Relaxed surfaces of ZrPd6Au (P4/mmm)

Miller indices refer to the conventional cell with roughly a = 5.6 Å, c = 4.0 Å. A slab's termination, or an adsorbate's site, needn't be the most stable one. Unless it was free, the lattice is the bulk crystal's, which may come from another functional.

A (201) slab (5 Au, 30 Pd and 5 Zr atoms), relaxed in PBEsol:
40
Lattice="5.5666 0 0 0 9.708 0 0 0 24.1333" pbc="T T F"
Pd 1.379 0.886 7.542
Pd 4.188 0.886 7.542
Pd 1.392 5.693 7.504
Pd 4.174 5.693 7.504
Pd 0 8.14 7.521
Au 2.783 8.133 7.479
Zr 0 3.304 7.648
Pd 2.783 3.269 7.551
Zr 0 6.553 9.735
Pd 0 1.676 9.8
Au 2.783 1.659 9.794
Pd 1.377 4.105 9.784
Pd 4.19 4.105 9.784
Pd 2.783 6.523 9.786
Pd 1.391 8.942 9.803
Pd 4.176 8.942 9.803
Zr 0 0.066 12.067
Pd 2.783 0.066 12.067
Pd 1.378 2.493 12.08
Pd 4.189 2.493 12.08
Pd 0 4.92 12.067
Au 2.783 4.92 12.067
Pd 1.378 7.347 12.053
Pd 4.189 7.347 12.053
Pd 1.391 0.899 14.33
Pd 4.176 0.899 14.33
Pd 2.783 3.317 14.347
Pd 1.377 5.735 14.349
Pd 4.19 5.735 14.349
Pd 0 8.164 14.334
Au 2.783 8.182 14.34
Zr 0 3.287 14.398
Zr 0 6.536 16.485
Pd 0 1.7 16.612
Pd 1.392 4.147 16.629
Pd 4.174 4.147 16.629
Pd 2.783 6.571 16.582
Pd 1.379 8.954 16.591
Pd 4.188 8.954 16.591
Au 2.783 1.707 16.654

A (100) slab (6 Au, 36 Pd and 6 Zr atoms), relaxed in PBEsol:
48
Lattice="5.5666 0 0 0 7.9536 0 0 0 31.6998" pbc="T T F"
Au 2.783 0 7.628
Pd 0 0 7.657
Pd 1.399 2.019 8.931
Pd 4.167 2.019 8.931
Pd 1.399 5.935 8.931
Pd 4.167 5.935 8.931
Zr 0 3.977 10.249
Zr 0 0 10.269
Pd 2.783 0 10.344
Pd 2.783 3.977 10.285
Pd 1.377 1.997 11.674
Pd 4.189 1.997 11.674
Pd 1.377 5.957 11.674
Pd 4.189 5.957 11.674
Pd 0 0 13.077
Au 2.783 0 13.082
Pd 0 3.977 13.059
Au 2.783 3.977 13.075
Pd 1.383 1.994 14.465
Pd 4.184 1.994 14.465
Pd 1.383 5.96 14.465
Pd 4.184 5.96 14.465
Zr 0 0 15.846
Pd 2.783 0 15.842
Zr 0 3.977 15.853
Pd 2.783 3.977 15.858
Pd 1.383 1.983 17.235
Pd 4.184 1.983 17.235
Pd 1.383 5.971 17.235
Pd 4.184 5.971 17.235
Pd 0 0 18.641
Au 2.783 0 18.624
Pd 0 3.977 18.623
Au 2.783 3.977 18.617
Pd 1.377 1.98 20.026
Pd 4.189 1.98 20.026
Pd 1.377 5.974 20.026
Pd 4.189 5.974 20.026
Pd 2.783 0 21.415
Zr 0 3.977 21.431
Pd 2.783 3.977 21.356
Zr 0 0 21.451
Pd 1.399 1.958 22.769
Pd 4.167 1.958 22.769
Pd 1.399 5.996 22.769
Pd 4.167 5.996 22.769
Pd 0 3.977 24.043
Au 2.783 3.977 24.072

A (110) slab (3 Au, 18 Pd and 3 Zr atoms), relaxed in PBEsol with the first 8 atoms held:
24
Lattice="3.9768 0 0 0 7.8724 0 0 0 24.8509" pbc="T T F"
Pd 0 1.968 11.447
Pd 1.988 3.936 11.436
Pd 0 5.904 11.447
Pd 1.988 0 11.457
Zr 0 0 13.415
Pd 1.988 1.958 13.415
Au 0 3.936 13.415
Pd 1.988 5.915 13.415
Pd 1.988 3.936 7.533
Pd 1.988 0 7.592
Pd 0 1.968 7.582
Pd 0 5.905 7.582
Zr 0 3.936 9.42
Au 0 0 9.495
Pd 1.988 1.979 9.496
Pd 1.988 5.893 9.496
Pd 1.988 0 15.377
Pd 0 1.975 15.407
Pd 1.988 3.936 15.434
Pd 0 5.898 15.407
Zr 0 3.936 17.24
Pd 1.988 1.993 17.326
Pd 1.988 5.88 17.326
Au 0 0 17.388

A (102) slab (12 Au, 72 Pd and 12 Zr atoms), relaxed in PBEsol:
96
Lattice="5.5666 0 0 0 23.6443 0 0 0 26.2351" pbc="T T F"
Pd 0 20.905 7.64
Au 2.783 20.934 7.56
Pd 1.369 1.938 8.127
Pd 4.198 1.938 8.127
Pd 1.373 13.781 8.133
Pd 4.194 13.781 8.133
Pd 2.783 6.602 8.54
Pd 2.783 18.43 8.516
Zr 0 18.501 8.637
Zr 0 6.642 8.691
Pd 1.386 22.972 8.9
Pd 4.18 22.972 8.9
Pd 1.364 11.219 8.964
Pd 4.202 11.219 8.964
Au 2.783 3.995 9.182
Pd 0 4.065 9.25
Au 2.783 15.827 9.228
Pd 0 15.86 9.313
Pd 1.38 8.591 9.774
Pd 4.187 8.591 9.774
Pd 1.397 20.363 9.934
Pd 4.17 20.363 9.934
Zr 0 1.303 10.3
Pd 2.783 1.313 10.337
Zr 0 13.157 10.326
Pd 2.783 13.167 10.366
Pd 1.386 5.934 10.769
Pd 4.181 5.934 10.769
Pd 1.385 17.729 10.787
Pd 4.182 17.729 10.787
Au 2.783 10.521 11.22
Pd 0 10.508 11.254
Pd 0 22.369 11.27
Au 2.783 22.366 11.252
Pd 1.386 3.313 11.634
Pd 4.18 3.313 11.634
Pd 1.383 15.131 11.706
Pd 4.183 15.131 11.706
Zr 0 7.93 12.194
Pd 2.783 7.909 12.179
Zr 0 19.726 12.255
Pd 2.783 19.708 12.253
Pd 1.382 0.716 12.654
Pd 4.184 0.716 12.654
Pd 1.384 12.527 12.667
Pd 4.182 12.527 12.667
Pd 0 5.296 13.097
Au 2.783 5.296 13.101
Pd 0 17.119 13.138
Au 2.783 17.119 13.134
Pd 1.384 9.888 13.568
Pd 4.182 9.888 13.568
Pd 1.382 21.699 13.582
Pd 4.184 21.699 13.582
Zr 0 2.69 13.98
Pd 2.783 2.707 13.982
Zr 0 14.485 14.041
Pd 2.783 14.506 14.056
Pd 1.383 7.284 14.529
Pd 4.183 7.284 14.529
Pd 1.386 19.102 14.602
Pd 4.18 19.102 14.602
Pd 0 0.046 14.965
Au 2.783 0.049 14.983
Pd 0 11.907 14.981
Au 2.783 11.894 15.015
Pd 1.385 4.686 15.448
Pd 4.182 4.686 15.448
Pd 1.386 16.481 15.466
Pd 4.181 16.481 15.466
Pd 2.783 9.248 15.869
Zr 0 9.258 15.909
Zr 0 21.112 15.935
Pd 2.783 21.103 15.898
Pd 1.397 2.052 16.301
Pd 4.17 2.052 16.301
Pd 1.38 13.824 16.461
Pd 4.187 13.824 16.461
Pd 0 6.555 16.923
Au 2.783 6.588 17.008
Pd 0 18.351 16.985
Au 2.783 18.42 17.053
Pd 1.364 11.196 17.272
Pd 4.202 11.196 17.272
Pd 1.386 23.087 17.335
Pd 4.18 23.087 17.335
Zr 0 15.774 17.544
Zr 0 3.914 17.598
Pd 2.783 3.985 17.72
Pd 2.783 15.813 17.695
Pd 1.373 8.634 18.102
Pd 4.194 8.634 18.102
Pd 1.369 20.477 18.108
Pd 4.198 20.477 18.108
Pd 0 1.51 18.595
Au 2.783 1.482 18.676

A (301) slab (14 Au, 84 Pd and 14 Zr atoms), relaxed in PBEsol:
112
Lattice="5.5666 0 0 0 26.3302 0 0 0 26.7705" pbc="T T F"
Au 2.783 25.032 7.534
Pd 0 25.028 7.591
Pd 1.398 22.661 7.92
Pd 4.168 22.661 7.92
Pd 1.383 9.586 8.025
Pd 4.184 9.586 8.025
Pd 2.783 7.24 8.431
Pd 2.783 20.33 8.404
Zr 0 7.284 8.532
Zr 0 20.398 8.481
Pd 1.377 4.912 8.793
Pd 4.189 4.912 8.793
Pd 1.381 18.003 8.798
Pd 4.186 18.003 8.798
Au 2.783 2.505 9.095
Pd 0 2.502 9.161
Pd 0 15.603 9.198
Au 2.783 15.592 9.154
Pd 1.409 0.097 9.522
Pd 4.157 0.097 9.522
Pd 1.396 13.209 9.603
Pd 4.171 13.209 9.603
Pd 2.783 10.843 10.046
Zr 0 23.997 9.977
Pd 2.783 23.97 10.017
Zr 0 10.865 10.052
Pd 1.38 8.463 10.501
Pd 4.186 8.463 10.501
Pd 1.376 21.588 10.451
Pd 4.191 21.588 10.451
Au 2.783 6.044 10.903
Pd 0 6.06 10.906
Pd 0 19.192 10.882
Au 2.783 19.174 10.884
Pd 1.395 3.652 11.287
Pd 4.172 3.652 11.287
Pd 1.39 16.787 11.309
Pd 4.176 16.787 11.309
Zr 0 1.272 11.592
Pd 2.783 1.268 11.636
Zr 0 14.409 11.65
Pd 2.783 14.403 11.713
Pd 1.379 12.021 12.127
Pd 4.188 12.021 12.127
Pd 1.376 25.206 12.061
Pd 4.191 25.206 12.061
Pd 0 22.817 12.545
Au 2.783 22.818 12.541
Au 2.783 9.65 12.611
Pd 0 9.652 12.601
Pd 1.379 7.262 13.017
Pd 4.187 7.262 13.017
Pd 1.376 20.419 12.977
Pd 4.19 20.419 12.977
Zr 0 4.854 13.385
Pd 2.783 4.854 13.385
Zr 0 18.019 13.385
Pd 2.783 18.019 13.385
Pd 1.379 2.445 13.754
Pd 4.187 2.445 13.754
Pd 1.376 15.619 13.793
Pd 4.19 15.619 13.793
Pd 0 0.055 14.17
Au 2.783 0.058 14.159
Pd 0 13.221 14.226
Au 2.783 13.22 14.229
Pd 1.379 24.017 14.644
Pd 4.188 24.017 14.644
Pd 1.376 10.832 14.709
Pd 4.191 10.832 14.709
Pd 2.783 8.44 15.134
Zr 0 21.629 15.121
Pd 2.783 21.635 15.058
Zr 0 8.435 15.179
Pd 1.395 6.056 15.484
Pd 4.172 6.056 15.484
Pd 1.39 19.251 15.462
Pd 4.176 19.251 15.462
Pd 0 3.647 15.864
Au 2.783 3.664 15.868
Pd 0 16.846 15.889
Au 2.783 16.864 15.887
Pd 1.38 1.244 16.269
Pd 4.186 1.244 16.269
Pd 1.376 14.45 16.319
Pd 4.191 14.45 16.319
Zr 0 25.173 16.719
Pd 2.783 25.195 16.724
Zr 0 12.041 16.794
Pd 2.783 12.068 16.753
Pd 1.409 9.611 17.248
Pd 4.157 9.611 17.248
Pd 1.396 22.829 17.167
Pd 4.171 22.829 17.167
Pd 0 7.206 17.609
Pd 0 20.435 17.573
Au 2.783 20.446 17.617
Au 2.783 7.202 17.675
Pd 1.377 4.796 17.977
Pd 4.189 4.796 17.977
Pd 1.381 18.035 17.972
Pd 4.186 18.035 17.972
Zr 0 2.424 18.238
Pd 2.783 2.468 18.339
Zr 0 15.64 18.29
Pd 2.783 15.708 18.366
Pd 1.383 0.122 18.745
Pd 4.184 0.122 18.745
Pd 1.398 13.377 18.85
Pd 4.168 13.377 18.85
Pd 0 11.01 19.18
Au 2.783 11.005 19.236

A (211) slab (10 Au, 60 Pd and 10 Zr atoms), relaxed in PBEsol:
80
Lattice="9.708 0 0 -3.1919 12.0311 0 0 0 25.5505" pbc="T T F"
Au 8.104 3.37 7.596
Pd 6.602 9.368 7.66
Pd 0.864 2.104 8.141
Pd 5.701 2.153 8.124
Pd 4.198 8.089 8.131
Pd -0.677 8.169 8.148
Pd 8.128 0.845 8.58
Pd 1.709 6.871 8.638
Zr 3.275 0.928 8.725
Zr 6.596 6.954 8.678
Pd -0.758 5.562 9.042
Pd 4.142 5.592 9.107
Pd -2.309 11.609 9.081
Pd 2.459 11.627 9.078
Au 1.695 4.302 9.49
Au 4.884 10.345 9.526
Pd 6.515 4.338 9.585
Pd 0.064 10.378 9.599
Pd 4.061 3.033 10.105
Pd 2.472 9.061 10.099
Pd -0.75 3.031 10.177
Pd -2.33 9.05 10.19
Zr 6.562 1.711 10.639
Pd 1.671 1.743 10.693
Zr 0.116 7.723 10.661
Pd 4.934 7.762 10.694
Pd 8.942 0.435 11.203
Pd 4.098 0.457 11.189
Pd 2.516 6.457 11.205
Pd 7.373 6.452 11.177
Pd 0.094 5.167 11.705
Au 4.934 5.163 11.717
Au -1.535 11.202 11.739
Pd 3.319 11.176 11.713
Pd 2.489 3.886 12.249
Pd 7.349 3.856 12.243
Pd 0.901 9.878 12.243
Pd 5.733 9.897 12.254
Zr 0.066 2.593 12.775
Pd 4.92 2.593 12.775
Pd -1.53 8.609 12.775
Zr 3.324 8.609 12.775
Pd 2.491 1.33 13.308
Pd 7.352 1.3 13.301
Pd 0.916 7.32 13.296
Pd 5.748 7.339 13.308
Pd 0.038 0.019 13.846
Au 4.907 0.024 13.834
Au -1.525 6.016 13.811
Pd 3.329 6.042 13.838
Pd 0.898 4.751 14.347
Pd 4.132 10.761 14.345
Pd 5.743 4.73 14.362
Pd -0.725 10.766 14.373
Pd 8.17 3.443 14.858
Zr 3.279 3.475 14.911
Pd 1.714 9.456 14.857
Zr 6.532 9.494 14.889
Pd 0.882 2.155 15.373
Pd 5.779 2.154 15.446
Pd -0.729 8.168 15.36
Pd 4.177 8.157 15.452
Pd 3.325 0.848 15.966
Pd 6.585 6.839 15.951
Au 1.764 6.872 16.024
Au 8.146 0.884 16.061
Pd 2.506 11.626 16.443
Pd -0.751 5.608 16.47
Pd 4.189 5.59 16.473
Pd -2.302 11.656 16.509
Zr 6.565 4.259 16.826
Zr 0.052 10.263 16.873
Pd 4.939 10.346 16.913
Pd 1.712 4.342 16.97
Pd 4.139 3.033 17.426
Pd -0.732 3.082 17.41
Pd -2.383 9.048 17.402
Pd 2.451 9.129 17.419
Pd 0.047 7.85 17.891
Au 1.736 1.817 17.954

A (111) slab (4 Au, 24 Pd and 4 Zr atoms), relaxed in PBEsol with the first 16 atoms held:
32
Lattice="6.8412 0 0 2.3117 6.4388 0 0 0 24.7989" pbc="T T F"
Pd 4.529 0.78 10.298
Pd 6.812 2.398 10.298
Pd 2.265 3.999 10.298
Pd 4.559 5.601 10.298
Pd 2.247 1.581 11.704
Zr 4.529 3.186 11.696
Pd 6.812 4.792 11.689
Au 9.106 6.406 11.696
Pd 4.5 0.772 13.095
Pd 6.794 2.373 13.095
Pd 2.247 3.974 13.095
Pd 4.529 5.593 13.095
Zr 2.218 1.56 14.494
Pd 4.5 3.166 14.486
Au 6.794 4.78 14.494
Pd 9.088 6.393 14.501
Pd 4.579 0.7 7.606
Pd 6.804 2.433 7.606
Pd 2.206 4.073 7.606
Pd 4.589 5.582 7.606
Au 2.272 1.598 8.791
Pd 4.518 3.179 8.894
Zr 6.802 4.785 8.865
Pd 9.143 6.432 8.907
Pd 4.51 0.737 15.949
Pd 2.218 3.995 15.949
Pd 6.754 2.359 15.953
Pd 4.503 5.559 15.953
Zr 9.113 6.411 17.057
Pd 2.223 1.564 17.186
Pd 6.819 4.797 17.248
Au 4.485 3.155 17.295

A (311) slab (7 Au, 42 Pd and 7 Zr atoms), relaxed in PBEsol with the first 20 atoms held:
56
Lattice="6.8412 0 0 -0.0939 11.1904 0 0 0 26.2591" pbc="T T F"
Pd 6.812 0.021 11.528
Au 6.794 2.826 11.524
Pd 6.777 5.631 11.52
Zr 6.747 8.421 11.524
Pd 2.247 1.432 12.338
Pd 2.218 4.23 12.329
Pd 2.188 7.027 12.32
Pd 2.171 9.825 12.329
Zr 4.529 0.038 13.134
Pd 4.5 2.828 13.138
Au 4.483 5.633 13.134
Pd 4.465 8.438 13.13
Pd 6.794 1.442 13.939
Pd 6.777 4.239 13.947
Pd 6.747 7.037 13.939
Pd 6.718 9.834 13.93
Pd 2.247 0.055 14.739
Zr 2.218 2.845 14.743
Pd 2.188 5.635 14.748
Au 2.171 8.44 14.743
Pd 2.343 1.519 7.634
Pd 2.269 4.246 7.598
Pd 2.31 6.983 7.668
Pd 4.555 5.594 8.329
Au 4.511 8.414 8.332
Pd 4.557 0.032 8.388
Zr 4.467 2.817 8.438
Pd 6.78 1.453 9.076
Pd 6.786 4.2 9.095
Pd 6.779 6.995 9.089
Pd 6.72 9.79 9.136
Au 2.133 11.172 9.848
Zr 2.217 5.637 9.916
Pd 2.194 8.435 9.941
Pd 2.22 2.828 9.96
Pd 4.516 1.421 10.733
Pd 4.507 4.217 10.714
Pd 4.493 7.015 10.731
Pd 4.442 9.815 10.751
Pd 4.533 1.452 15.506
Pd 4.486 4.258 15.519
Pd 4.465 9.852 15.519
Pd 4.485 7.057 15.553
Pd 6.755 2.867 16.377
Zr 6.758 5.603 16.368
Pd 6.747 8.502 16.366
Au 6.832 0.078 16.47
Pd 2.229 1.473 17.11
Pd 2.186 4.276 17.137
Pd 2.212 7.081 17.166
Pd 2.201 9.814 17.15
Pd 4.494 0.022 17.849
Zr 4.507 8.445 17.767
Au 4.438 2.862 17.89
Pd 4.464 5.644 17.906
Pd 6.712 7.071 18.613
